Relaxed point defects in Sn3S4 (C2/m)

Each is one defect in a periodic cell, named by the atoms that it adds and removes. Nearby atoms may have rearranged, and its site needn't be the most stable one. Unless it was free, the lattice is the bulk crystal's, which may come from another functional.

One interstitial Co atom (CoS32Sn24, charge +3, atomic moments summing to 3.6 μB), relaxed in r2SCAN+rVV10:
57
Lattice="2.3287 7.5315 -5.846 2.3287 -7.5315 -5.846 -12.6977 0 -6.7256" pbc="T T T"
Sn -4.769 0.009 -16.549
Co -9.203 0.06 -15.494
Sn -6.115 -1.861 -13.949
Sn -6.103 1.875 -13.942
S -3.516 0.008 -13.75
S -7.854 0.012 -13.539
S -7.82 -3.76 -13.325
S -7.811 3.775 -13.335
Sn -10.365 3.776 -12.575
Sn -10.425 0.006 -12.387
Sn -2.856 -1.855 -12.131
Sn -2.855 1.87 -12.131
S -5.401 -5.641 -11.317
S -5.427 -1.865 -11.322
S -5.423 1.885 -11.316
S -5.402 5.659 -11.316
S -9.949 -5.772 -10.913
S -9.752 -1.926 -10.908
S -9.751 1.942 -10.913
S -9.933 5.778 -10.928
Sn -7.097 -3.749 -10.7
S 2.148 0.012 -10.726
Sn -7.101 3.769 -10.706
S -2.224 -3.732 -10.516
S -2.202 0.007 -10.512
S -2.223 3.753 -10.518
Sn -6.943 0.01 -10.415
Sn 0.41 -1.86 -10.313
Sn 0.396 1.875 -10.319
Sn -8.445 -1.912 -8.064
Sn -8.447 1.934 -8.062
S -5.83 -3.779 -7.899
S -5.814 0.011 -7.877
S -5.828 3.799 -7.901
Sn -0.943 -3.761 -7.714
Sn -0.957 0.008 -7.721
Sn -0.946 3.783 -7.72
S 1.711 -5.588 -7.51
S 1.894 -1.753 -7.494
S -10.114 0.01 -7.518
S 1.912 1.76 -7.509
S 1.715 5.604 -7.514
S -2.619 -5.645 -7.1
S -2.646 -1.873 -7.101
S -2.645 1.893 -7.101
S -2.617 5.667 -7.094
Sn -5.187 -1.931 -6.285
Sn -5.187 1.954 -6.285
Sn 2.323 -3.756 -5.847
S -0.229 -3.754 -5.089
S -0.262 0.012 -5.058
S -0.222 3.769 -5.098
S -4.567 0.011 -4.694
Sn -1.926 -1.913 -4.508
Sn -1.926 1.935 -4.51
Sn -3.436 0.011 -2.166
Sn 0.044 0.007 -0.189

One interstitial Co atom (CoS32Sn24, charge +1, atomic moments summing to 2 μB), loosely relaxed in r2SCAN+rVV10:
57
Lattice="2.3287 7.5315 -5.846 2.3287 -7.5315 -5.846 -12.6977 0 -6.7256" pbc="T T T"
Sn -4.719 0.019 -16.538
Sn -6.051 -1.926 -13.951
Sn -6.091 1.861 -13.915
S -3.439 0.044 -13.789
S -7.827 -3.765 -13.429
S -7.747 -0.042 -13.317
S -7.791 3.766 -13.348
Sn -10.297 0.036 -12.607
Sn -10.339 3.765 -12.561
Sn -2.845 -1.831 -12.176
Sn -2.829 1.842 -12.098
S -5.346 -5.614 -11.318
S -5.347 -1.918 -11.315
S -5.399 1.901 -11.325
S -5.398 5.631 -11.329
S -9.754 -5.592 -10.995
S -9.754 -1.939 -10.997
S 2.128 0.013 -10.893
S -9.709 1.88 -10.942
S -9.707 5.654 -10.945
Sn -7.655 -3.766 -10.831
Sn -7.043 -0.019 -10.686
Sn -7.142 3.766 -10.739
S -2.204 0.001 -10.496
S -2.229 3.767 -10.534
S -2.671 -3.767 -10.426
Sn 0.376 1.874 -10.329
Sn 0.486 -1.866 -10.248
Co -4.943 -3.772 -9.98
Sn -8.417 -1.866 -8.071
Sn -8.388 1.923 -8.11
S -5.801 -3.767 -7.91
S -5.763 -0.047 -7.948
S -5.732 3.766 -7.932
Sn -1.015 -3.768 -7.798
Sn -0.902 0.023 -7.653
Sn -0.906 3.766 -7.667
S 1.731 -5.699 -7.525
S 1.733 -1.832 -7.524
S -10.076 0.038 -7.474
S 1.769 1.893 -7.474
S 1.765 5.64 -7.471
S -2.629 -5.664 -7.107
S -2.626 -1.869 -7.11
S -2.614 1.914 -7.028
S -2.615 5.617 -7.026
Sn -12.629 -0.033 -6.761
Sn -5.154 -1.841 -6.252
Sn -5.174 1.83 -6.333
Sn 2.171 -3.766 -5.947
S -0.273 -3.766 -5.134
S -0.198 -0.014 -5.047
S -0.178 3.767 -5.049
S -4.534 0 -4.649
Sn -1.951 -1.873 -4.483
Sn -1.842 1.865 -4.404
Sn -3.234 -0.023 -1.807

One interstitial Co atom (CoS32Sn24, charge -1), loosely relaxed in r2SCAN+rVV10:
57
Lattice="2.3287 7.5315 -5.846 2.3287 -7.5315 -5.846 -12.6977 0 -6.7256" pbc="T T T"
Sn -4.71 -0.001 -16.543
Sn -6.076 -1.897 -14.004
Sn -6.043 1.891 -13.909
S -3.37 0.026 -13.831
S -7.782 -3.766 -13.392
S -7.732 0.01 -13.344
S -7.765 3.765 -13.345
Sn -10.311 0.064 -12.614
Sn -10.321 3.765 -12.505
Sn -2.884 -1.828 -12.157
Sn -2.807 1.882 -12.163
S -5.362 -5.628 -11.359
S -5.363 -1.904 -11.359
S -5.357 1.903 -11.343
S -5.357 5.628 -11.343
S -9.592 -5.538 -10.959
S -9.592 -1.994 -10.96
S 2.11 -0.001 -10.853
S -9.692 1.918 -10.863
S -9.693 5.613 -10.863
Sn -7.692 -3.766 -10.801
Sn -7.039 0.001 -10.698
Sn -7.105 3.765 -10.722
S -2.206 0.057 -10.506
S -2.172 3.765 -10.54
S -2.975 -3.766 -10.352
Sn 0.355 1.883 -10.307
Co -5.19 -3.766 -10.17
Sn 0.45 -1.859 -10.207
Sn -8.404 1.896 -8.158
S -5.695 -3.766 -8.06
Sn -8.372 -1.892 -8.064
S -5.699 -0.026 -7.985
S -5.772 3.765 -7.932
Sn -0.935 -3.766 -7.744
S 1.664 -5.658 -7.574
S 1.664 -1.875 -7.574
Sn -0.927 0.052 -7.636
Sn -0.886 3.766 -7.634
S -10.06 -0.011 -7.498
S 1.741 1.962 -7.47
S 1.741 5.568 -7.47
S -2.594 -5.67 -7.1
S -2.594 -1.862 -7.1
S -2.642 1.937 -6.979
S -2.642 5.594 -6.979
Sn -12.64 -0.065 -6.768
Sn -5.136 -1.883 -6.318
Sn -5.212 1.827 -6.311
Sn 2.211 -3.766 -5.988
S -0.23 -3.766 -5.093
S -0.218 0 -5.007
S -0.215 3.766 -5.022
S -4.534 -0.057 -4.66
Sn -1.974 -1.883 -4.461
Sn -1.879 1.859 -4.361
Sn -3.256 -0.052 -1.789

One interstitial Co atom (CoS32Sn24, atomic moments summing to 1.2 μB), loosely relaxed in r2SCAN+rVV10:
57
Lattice="2.3287 7.5315 -5.846 2.3287 -7.5315 -5.846 -12.6977 0 -6.7256" pbc="T T T"
Sn -4.738 -0.024 -16.54
Sn -6.049 -1.925 -13.931
Sn -6.071 1.874 -13.925
S -3.418 0.026 -13.802
S -7.829 -3.768 -13.417
S -7.742 -0.019 -13.333
S -7.783 3.766 -13.337
Sn -10.296 0.04 -12.613
Sn -10.342 3.765 -12.552
Sn -2.853 -1.83 -12.141
Sn -2.814 1.867 -12.134
S -5.381 1.923 -11.356
S -5.386 5.612 -11.353
S -5.345 -5.68 -11.304
S -5.347 -1.857 -11.298
S -9.73 -5.585 -10.962
S -9.725 -1.947 -10.961
S 2.143 0.005 -10.879
S -9.71 1.887 -10.919
S -9.708 5.646 -10.919
Sn -7.72 -3.768 -10.82
Sn -7.06 0.025 -10.692
Sn -7.137 3.765 -10.736
S -2.18 0.041 -10.494
S -2.206 3.765 -10.521
S -2.774 -3.766 -10.354
Sn 0.38 1.882 -10.337
Sn 0.483 -1.857 -10.234
Co -5.061 -3.772 -10.09
Sn -8.398 -1.875 -8.078
Sn -8.38 1.921 -8.09
S -5.727 -3.76 -7.966
S -5.743 -0.028 -7.956
S -5.769 3.768 -7.9
Sn -1.02 -3.766 -7.818
Sn -0.892 0.04 -7.651
Sn -0.919 3.765 -7.661
S 1.714 -5.727 -7.557
S 1.712 -1.805 -7.558
S -10.073 0.016 -7.49
S 1.761 1.908 -7.476
S 1.761 5.622 -7.477
S -2.618 -5.678 -7.112
S -2.617 -1.853 -7.11
S -2.625 1.921 -7.005
S -2.627 5.609 -7.005
Sn -12.626 -0.041 -6.768
Sn -5.143 -1.865 -6.284
Sn -5.179 1.831 -6.298
Sn 2.18 -3.765 -5.994
S -0.249 -3.766 -5.14
S -0.185 -0.006 -5.033
S -0.184 3.766 -5.04
S -4.508 -0.04 -4.647
Sn -1.948 -1.883 -4.491
Sn -1.845 1.857 -4.388
Sn -3.222 -0.042 -1.805

One interstitial Co atom (CoS32Sn24, charge +2, atomic moments summing to 1 μB), loosely relaxed in r2SCAN+rVV10:
57
Lattice="2.3287 7.5315 -5.846 2.3287 -7.5315 -5.846 -12.6977 0 -6.7256" pbc="T T T"
Sn -4.917 -0.035 -16.582
Sn -6.083 -1.959 -13.864
Sn -6.114 1.829 -13.906
S -3.559 -0.025 -13.706
S -7.848 -3.771 -13.461
S -7.782 -0.052 -13.36
S -7.775 3.76 -13.386
Sn -10.324 3.759 -12.607
Sn -2.792 -1.887 -12.139
Sn -2.888 1.798 -12.066
Co -8.912 -3.772 -11.438
S -5.422 1.867 -11.286
S -5.422 5.653 -11.287
S -5.375 -5.72 -11.229
S -5.375 -1.823 -11.229
S -9.655 1.885 -10.971
S -9.654 5.634 -10.97
S -9.51 -5.783 -10.882
S -9.51 -1.762 -10.882
S 2.097 0.021 -10.916
Sn -7.129 3.76 -10.757
Sn -7.246 0.024 -10.736
S -2.277 3.76 -10.573
S -2.282 -3.772 -10.498
S -2.203 -0.029 -10.485
Sn 0.35 1.872 -10.37
Sn -6.629 -3.772 -10.307
Sn 0.431 -1.891 -10.343
Sn -8.442 -1.84 -8.06
Sn -8.412 1.948 -8.018
S -5.886 -3.772 -7.866
Sn -1.214 -3.773 -7.884
S -5.888 0.013 -7.86
S -5.848 3.76 -7.865
Sn -0.922 0 -7.698
Sn -0.857 3.757 -7.671
S 1.771 -5.804 -7.628
S 1.771 -1.741 -7.629
S -10.111 0.04 -7.514
S 1.75 1.88 -7.483
S 1.75 5.639 -7.483
S -2.707 -5.707 -7.135
S -2.706 -1.838 -7.135
S -2.614 1.903 -7.113
S -2.614 5.613 -7.113
Sn 1.945 -3.772 -6.316
Sn -5.121 1.874 -6.293
Sn -5.216 -1.811 -6.221
Sn 2.324 0.032 -5.856
Sn 2.323 7.486 -5.855
S -0.264 -3.773 -5.084
S -0.231 -0.035 -5.071
S -0.183 3.758 -5.073
S -4.532 0.016 -4.639
Sn -1.979 -1.887 -4.523
Sn -1.898 1.875 -4.497
Sn -3.25 -0.016 -1.851
